Relaxed surfaces of Dy5Mg24 (I-43m)

Miller indices refer to the conventional cell with roughly a = 11.2 Å. A slab's termination, or an adsorbate's site, needn't be the most stable one. Unless it was free, the lattice is the bulk crystal's, which may come from another functional.

A (110) slab (Dy5Mg24), relaxed in RPBE:
29
Lattice="9.8659 0 0 -3.2886 9.3017 0 0 0 21.604" pbc="T T F"
Mg 6.908 0.091 7.841
Mg 5.186 4.617 7.837
Mg 2.625 6.428 7.837
Mg -2.217 6.543 7.841
Dy 2.108 2.981 7.97
Mg 8.304 3.002 8.141
Mg 0.062 8.829 8.141
Mg 0.245 0.347 8.44
Mg 5.153 2.047 9.279
Mg 0.212 5.541 9.279
Mg 5.136 7.263 9.374
Mg 7.819 0.989 10.802
Mg 2.648 1.198 10.802
Mg 0.247 2.896 10.802
Dy 3.287 4.649 10.802
Dy 7.002 4.623 10.802
Mg -1.674 7.702 10.802
Dy 2.025 8.142 10.802
Mg 5.136 7.263 12.23
Mg 5.153 2.047 12.326
Mg 0.212 5.541 12.326
Mg 0.245 0.347 13.164
Mg 8.304 3.002 13.463
Mg 0.062 8.829 13.463
Dy 2.108 2.981 13.634
Mg 6.908 0.091 13.763
Mg 5.186 4.617 13.767
Mg 2.625 6.428 13.767
Mg -2.217 6.543 13.763

A (110) slab with H added as an adsorbate (Dy5HMg24), relaxed in RPBE with the first 18 atoms held:
30
Lattice="9.8659 0 0 -3.2886 9.3017 0 0 0 21.604" pbc="T T F"
Mg 6.908 0.091 6.591
Mg 5.186 4.617 6.587
Mg 2.625 6.428 6.587
Mg -2.217 6.543 6.591
Dy 2.108 2.981 6.72
Mg 8.304 3.002 6.891
Mg 0.062 8.829 6.891
Mg 0.245 0.347 7.19
Mg 5.153 2.047 8.029
Mg 0.212 5.541 8.029
Mg 5.136 7.263 8.124
Mg 7.819 0.989 9.552
Mg 2.648 1.198 9.552
Mg 0.247 2.896 9.552
Dy 3.287 4.649 9.552
Dy 7.002 4.623 9.552
Mg -1.674 7.702 9.552
Dy 2.025 8.142 9.552
Mg 5.148 7.28 10.982
Mg 5.141 2.042 11.08
Mg 0.213 5.528 11.08
Mg 0.273 0.388 11.933
Mg 8.323 3.019 12.221
Mg 0.07 8.853 12.221
Dy 2.189 3.095 12.45
Mg 6.911 0.099 12.514
Mg 5.184 4.601 12.532
Mg 2.611 6.42 12.534
Mg -2.209 6.549 12.513
H 3.339 4.719 13.539

A (110) slab with H added as an adsorbate (Dy5HMg24), relaxed in RPBE with the first 18 atoms held:
30
Lattice="9.8659 0 0 -3.2886 9.3017 0 0 0 21.604" pbc="T T F"
Mg 6.908 0.091 6.591
Mg 5.186 4.617 6.587
Mg 2.625 6.428 6.587
Mg -2.217 6.543 6.591
Dy 2.108 2.981 6.72
Mg 8.304 3.002 6.891
Mg 0.062 8.829 6.891
Mg 0.245 0.347 7.19
Mg 5.153 2.047 8.029
Mg 0.212 5.541 8.029
Mg 5.136 7.263 8.124
Mg 7.819 0.989 9.552
Mg 2.648 1.198 9.552
Mg 0.247 2.896 9.552
Dy 3.287 4.649 9.552
Dy 7.002 4.623 9.552
Mg -1.674 7.702 9.552
Dy 2.025 8.142 9.552
Mg 5.13 7.255 10.976
Mg 5.159 2.025 11.085
Mg 0.189 5.539 11.085
H 3.234 4.574 11.644
Mg 0.256 0.362 11.867
Mg 8.307 3.01 12.2
Mg 0.069 8.835 12.2
Mg 6.926 0.078 12.5
Dy 2.134 3.017 12.487
Mg -2.235 6.556 12.5
Mg 5.162 4.581 12.599
Mg 2.598 6.394 12.599
